Relaxed structures: P42/mnm MgF2(101) on R-3m MgB9N(0001)

2 cells of MgF2(101) on 2 of MgB9N(0001), with [10-1] along [1-210]; the film is strained by +3.4% and −0.4% in the plane and −1.1% along its normal. The learned potential PET-MAD placed the film on the substrate, for up to three pairs of terminations. DFT then relaxed up to 6 Å on each side of the interface, with the rest of the substrate held and the rest of the film rigid, and the same atoms of each slab alone.

The interface (108 B, 64 F, 44 Mg and 12 N atoms), relaxed in r2SCAN+rVV10:
228
Lattice="5.4759 0 0 0 9.4845 0 0 0 53.76" pbc="T T F"
Mg 5.45 0.011 7.251
B 3.545 2.05 7.348
Mg 2.712 4.754 7.251
B 0.807 6.793 7.348
B 2.739 0.655 7.361
B 1.937 2.05 7.36
B 0.001 5.397 7.361
B 4.675 6.793 7.36
B 0.871 2.66 8.5
B 4.604 2.657 8.499
B 0 4.17 8.499
B 1.866 7.399 8.499
B 3.608 7.402 8.5
B 2.738 8.912 8.499
N 0.001 0 9.316
N 2.739 4.742 9.316
B 0.001 1.488 9.587
B 1.45 3.998 9.588
B 4.028 3.998 9.586
B 2.739 6.231 9.587
B 1.29 8.74 9.586
B 4.188 8.74 9.588
B 2.738 0.099 10.2
B 1.456 2.321 10.199
B 4.023 2.322 10.199
B 0 4.841 10.2
B 1.285 7.064 10.199
B 4.194 7.063 10.199
N 2.739 1.581 10.547
N 0.001 6.323 10.547
B 0.001 2.143 11.25
B 0.884 3.672 11.25
B 4.594 3.671 11.249
B 2.739 6.886 11.25
B 1.856 8.414 11.249
B 3.622 8.414 11.25
B 0 1.006 12.498
B 1.867 4.239 12.498
B 3.609 4.239 12.498
B 2.738 5.748 12.498
B 0.871 8.981 12.498
B 4.604 8.981 12.498
Mg 2.738 1.581 12.64
Mg 0 6.323 12.64
Mg 0 3.162 13.801
Mg 2.738 7.904 13.801
B 0.871 0.503 13.943
B 4.604 0.503 13.943
B 2.738 3.736 13.943
B 1.867 5.245 13.943
B 3.609 5.245 13.943
B 0 8.478 13.943
B 1.853 1.07 15.197
B 3.623 1.07 15.197
B 2.738 2.603 15.197
B 0.885 5.812 15.197
B 4.591 5.812 15.197
B 0 7.345 15.197
N 0 3.162 15.886
N 2.738 7.904 15.886
B 1.283 2.421 16.227
B 4.193 2.421 16.227
B 0 4.643 16.227
B 1.455 7.163 16.227
B 4.021 7.163 16.227
B 2.738 9.385 16.227
B 1.283 0.741 16.869
B 4.193 0.741 16.869
B 2.738 3.26 16.869
B 1.455 5.483 16.869
B 4.021 5.483 16.869
B 0 8.003 16.869
N 0 0 17.209
N 2.738 4.742 17.209
B 2.738 0.559 17.898
B 1.853 2.092 17.898
B 3.623 2.092 17.898
B 0 5.301 17.898
B 0.885 6.834 17.898
B 4.591 6.834 17.898
B 0.871 2.658 19.153
B 4.604 2.658 19.153
B 0 4.168 19.153
B 1.867 7.401 19.153
B 3.609 7.401 19.153
B 2.738 8.91 19.153
Mg 0 0 19.294
Mg 2.738 4.742 19.294
Mg 2.738 1.581 20.456
Mg 0 6.323 20.456
B 0 2.155 20.597
B 0.871 3.665 20.597
B 4.604 3.665 20.597
B 2.738 6.898 20.597
B 1.867 8.407 20.597
B 3.609 8.407 20.597
B 0.003 1.017 21.85
B 1.856 4.238 21.834
B 3.62 4.234 21.839
B 2.741 5.766 21.853
B 0.888 8.97 21.861
B 4.597 8.971 21.854
N 2.74 1.58 22.532
N 0 6.323 22.56
B 2.737 3.064 22.848
B 1.456 0.838 22.883
B 4.027 0.843 22.868
B 1.285 5.585 22.888
B 4.194 5.573 22.895
B 0.009 7.807 22.906
B 0 1.688 23.528
B 1.275 3.908 23.479
B 4.191 3.889 23.5
B 2.743 6.414 23.515
B 1.464 8.645 23.54
B 4.027 8.643 23.53
N 5.474 3.165 23.811
N 2.747 7.898 23.834
B 2.724 3.708 24.531
B 0.916 0.528 24.569
B 4.592 0.528 24.568
B 1.857 5.25 24.588
B 3.631 5.216 24.592
B 0.015 8.486 24.609
B 3.301 0.852 25.535
B 2.425 2.429 25.504
B 5.43 7.267 25.733
Mg 0.229 3.673 25.823
B 4.685 5.83 25.774
B 0.827 5.898 25.788
Mg 2.81 7.405 25.87
B 1.846 1.087 25.997
F 5.097 3.106 27.574
F 2.323 3.725 27.75
F 2.583 8.11 27.683
F 5.286 8.196 27.782
Mg 1.237 2.244 28.394
Mg 3.906 4.559 28.397
Mg 1.12 6.952 28.388
Mg 3.914 9.307 28.459
F 2.806 1.273 29.134
F 0.042 5.486 29.135
F 2.788 6.001 29.141
F 0.036 0.871 29.16
F 4.056 3.632 30.149
F 1.302 3.116 30.188
F 1.304 7.876 30.16
F 4.034 8.421 30.21
Mg 2.91 2.207 30.916
Mg 0.165 4.57 30.913
Mg 2.897 6.942 30.904
Mg 0.18 9.339 30.901
F 1.786 0.751 31.655
F 4.517 1.295 31.663
F 1.768 5.491 31.655
F 4.508 6.025 31.652
F 2.996 3.127 32.672
F 0.255 3.66 32.678
F 2.985 7.854 32.678
F 0.256 8.407 32.668
Mg 4.602 2.205 33.42
Mg 1.865 4.577 33.422
Mg 4.602 6.947 33.42
Mg 1.865 9.319 33.422
F 3.458 0.758 34.168
F 0.722 1.279 34.169
F 3.458 5.5 34.168
F 0.722 6.021 34.169
F 4.668 3.131 35.171
F 1.935 3.652 35.173
F 4.668 7.873 35.171
F 1.935 8.394 35.173
Mg 0.787 2.205 35.919
Mg 3.526 4.577 35.92
Mg 0.787 6.947 35.919
Mg 3.526 9.319 35.92
F 5.119 0.758 36.667
F 2.383 1.279 36.667
F 5.119 5.5 36.667
F 2.383 6.021 36.667
F 0.854 3.131 37.669
F 3.596 3.652 37.672
F 0.854 7.873 37.669
F 3.596 8.394 37.672
Mg 2.449 2.205 38.417
Mg 5.188 4.577 38.418
Mg 2.449 6.947 38.417
Mg 5.188 9.319 38.418
F 1.304 0.758 39.165
F 4.045 1.279 39.165
F 1.304 5.5 39.165
F 4.045 6.021 39.165
F 2.515 3.131 40.168
F 5.257 3.652 40.17
F 2.515 7.873 40.168
F 5.257 8.394 40.17
Mg 4.11 2.205 40.915
Mg 1.373 4.577 40.916
Mg 4.11 6.947 40.915
Mg 1.373 9.319 40.916
F 2.966 0.758 41.663
F 0.23 1.279 41.664
F 2.966 5.5 41.663
F 0.23 6.021 41.664
F 4.174 3.113 42.687
F 1.434 3.666 42.688
F 4.174 7.856 42.687
F 1.434 8.408 42.688
Mg 0.309 2.223 43.428
Mg 3.047 4.554 43.427
Mg 0.309 6.965 43.428
Mg 3.047 9.296 43.427
F 4.656 0.747 44.109
F 1.919 1.287 44.109
F 4.656 5.489 44.109
F 1.919 6.029 44.109
F 0.414 3.125 45.259
F 3.152 3.655 45.26
F 0.414 7.867 45.259
F 3.152 8.398 45.26
Mg 2.059 2.071 45.888
Mg 4.796 4.706 45.891
Mg 2.059 6.813 45.888
Mg 4.796 9.448 45.891
F 0.842 0.794 46.648
F 0.842 5.537 46.648
F 3.582 1.243 46.65
F 3.582 5.986 46.65

The strained slab of P42/mnm MgF2(101) alone (64 F and 32 Mg atoms), relaxed in r2SCAN+rVV10:
96
Lattice="5.4759 0 0 0 9.4845 0 0 0 32" pbc="T T F"
F 5.265 3.14 6.528
F 2.527 3.605 6.528
F 5.265 7.882 6.528
F 2.527 8.347 6.528
Mg 1.319 2.319 7.273
Mg 4.057 4.425 7.273
Mg 1.319 7.061 7.273
Mg 4.057 9.167 7.273
F 0.231 0.734 7.906
F 2.968 1.266 7.907
F 0.231 5.476 7.906
F 2.968 6.008 7.907
F 1.462 3.095 9.058
F 4.201 3.647 9.058
F 1.462 7.838 9.058
F 4.201 8.39 9.058
Mg 3.08 2.163 9.731
Mg 0.342 4.58 9.731
Mg 3.08 6.905 9.731
Mg 0.342 9.322 9.731
F 1.958 0.718 10.472
F 4.696 1.283 10.471
F 1.958 5.46 10.472
F 4.696 6.025 10.471
F 3.143 3.081 11.508
F 0.406 3.661 11.508
F 3.143 7.823 11.508
F 0.406 8.403 11.508
Mg 4.764 2.186 12.246
Mg 2.027 4.558 12.247
Mg 4.764 6.928 12.246
Mg 2.027 9.3 12.247
F 3.619 0.739 12.994
F 0.884 1.26 12.994
F 3.619 5.481 12.994
F 0.884 6.002 12.994
F 4.83 3.112 13.997
F 2.096 3.633 13.999
F 4.83 7.854 13.997
F 2.096 8.375 13.999
Mg 0.949 2.186 14.744
Mg 3.688 4.558 14.745
Mg 0.949 6.928 14.744
Mg 3.688 9.3 14.745
F 5.281 0.739 15.492
F 2.545 1.26 15.493
F 5.281 5.481 15.492
F 2.545 6.002 15.493
F 1.015 3.112 16.495
F 3.757 3.633 16.497
F 1.015 7.854 16.495
F 3.757 8.375 16.497
Mg 2.61 2.186 17.242
Mg 5.349 4.558 17.244
Mg 2.61 6.928 17.242
Mg 5.349 9.3 17.244
F 1.466 0.739 17.99
F 4.206 1.26 17.991
F 1.466 5.481 17.99
F 4.206 6.002 17.991
F 2.676 3.112 18.993
F 5.419 3.633 18.995
F 2.676 7.854 18.993
F 5.419 8.375 18.995
Mg 4.272 2.186 19.74
Mg 1.535 4.558 19.742
Mg 4.272 6.928 19.74
Mg 1.535 9.3 19.742
F 3.127 0.739 20.488
F 0.392 1.26 20.489
F 3.127 5.481 20.488
F 0.392 6.002 20.489
F 4.335 3.094 21.512
F 1.596 3.647 21.514
F 4.335 7.837 21.512
F 1.596 8.389 21.514
Mg 0.47 2.204 22.253
Mg 3.208 4.535 22.252
Mg 0.47 6.946 22.253
Mg 3.208 9.277 22.252
F 4.817 0.728 22.934
F 2.081 1.268 22.935
F 4.817 5.47 22.934
F 2.081 6.01 22.935
F 0.575 3.106 24.084
F 3.313 3.636 24.085
F 0.575 7.848 24.084
F 3.313 8.379 24.085
Mg 2.221 2.051 24.714
Mg 4.958 4.687 24.716
Mg 2.221 6.794 24.714
Mg 4.958 9.429 24.716
F 1.004 0.775 25.473
F 3.744 1.224 25.475
F 1.004 5.517 25.473
F 3.744 5.966 25.475
